Relaxed crystal structures

Cu18Sc17SbO36 (P-3m1), relaxed in r2SCANh:
{"group": "P-3m1", "cell": {"a": 9.694, "c": 11.355}, "sites": [["Cu", "6i", 0.1166, 0.8834, 0.2475], ["Cu", "6i", 0.223, 0.777, 0.7509], ["Cu", "6i", 0.4441, 0.5559, 0.2501], ["Sc", "1a", 0, 0, 0], ["Sc", "2d", "1/3", "2/3", 0.0005], ["Sc", "2d", "1/3", "2/3", 0.5015], ["Sc", "6g", 0.3337, 0, 0], ["Sc", "6h", 0.3369, 0, 0.5], ["Sb", "1b", 0, 0, 0.5], ["O", "6i", 0.1112, 0.8888, 0.0879], ["O", "6i", 0.1195, 0.8805, 0.4077], ["O", "6i", 0.2225, 0.7775, 0.5904], ["O", "6i", 0.2225, 0.7775, 0.9114], ["O", "6i", 0.4439, 0.5561, 0.411], ["O", "6i", 0.4445, 0.5555, 0.0894]]}

Cu18Sc17TiO36 (P-3m1), relaxed in r2SCANh:
{"group": "P-3m1", "cell": {"a": 9.624, "c": 11.334}, "sites": [["Cu", "6i", 0.1092, 0.8908, 0.2509], ["Cu", "6i", 0.222, 0.778, 0.7499], ["Cu", "6i", 0.4445, 0.5555, 0.25], ["Sc", "1a", 0, 0, 0], ["Sc", "2d", "1/3", "2/3", 0], ["Sc", "2d", "1/3", "2/3", 0.4999], ["Sc", "6g", 0.3332, 0, 0], ["Sc", "6h", 0.3324, 0, 0.5], ["Ti", "1b", 0, 0, 0.5], ["O", "6i", 0.1088, 0.8912, 0.4119], ["O", "6i", 0.111, 0.889, 0.0899], ["O", "6i", 0.2221, 0.7779, 0.5892], ["O", "6i", 0.2222, 0.7778, 0.9105], ["O", "6i", 0.4445, 0.5555, 0.0894], ["O", "6i", 0.4446, 0.5554, 0.4106]]}

Cu18Sc17AlO36 (P-3m1), relaxed in r2SCANh:
{"group": "P-3m1", "cell": {"a": 9.58, "c": 11.332}, "sites": [["Cu", "6i", 0.1054, 0.8946, 0.2519], ["Cu", "6i", 0.2214, 0.7786, 0.7491], ["Cu", "6i", 0.4449, 0.5551, 0.25], ["Sc", "1a", 0, 0, 0], ["Sc", "2d", "1/3", "2/3", 0.4985], ["Sc", "2d", "1/3", "2/3", 0.9995], ["Sc", "6g", 0.333, 0, 0], ["Sc", "6h", 0.3294, 0, 0.5], ["Al", "1b", 0, 0, 0.5], ["O", "6i", 0.1016, 0.8984, 0.4133], ["O", "6i", 0.111, 0.889, 0.0908], ["O", "6i", 0.2218, 0.7782, 0.5882], ["O", "6i", 0.222, 0.778, 0.9098], ["O", "6i", 0.4444, 0.5556, 0.0895], ["O", "6i", 0.4451, 0.5549, 0.4104]]}

BiCu18Sc17O36 (P-3m1), relaxed in r2SCANh:
{"group": "P-3m1", "cell": {"a": 9.713, "c": 11.358}, "sites": [["Bi", "1a", 0, 0, 0], ["Cu", "6i", 0.1185, 0.8815, 0.2533], ["Cu", "6i", 0.2233, 0.7767, 0.7488], ["Cu", "6i", 0.444, 0.556, 0.2499], ["Sc", "1b", 0, 0, 0.5], ["Sc", "2d", "1/3", "2/3", 0.4993], ["Sc", "2d", "1/3", "2/3", 0.998], ["Sc", "6g", 0.338, 0, 0], ["Sc", "6h", 0.3338, 0, 0.5], ["O", "6i", 0.1113, 0.8887, 0.4125], ["O", "6i", 0.1227, 0.8773, 0.0937], ["O", "6i", 0.2226, 0.7774, 0.5883], ["O", "6i", 0.2225, 0.7775, 0.9092], ["O", "6i", 0.4438, 0.5562, 0.0888], ["O", "6i", 0.4446, 0.5554, 0.4106]]}
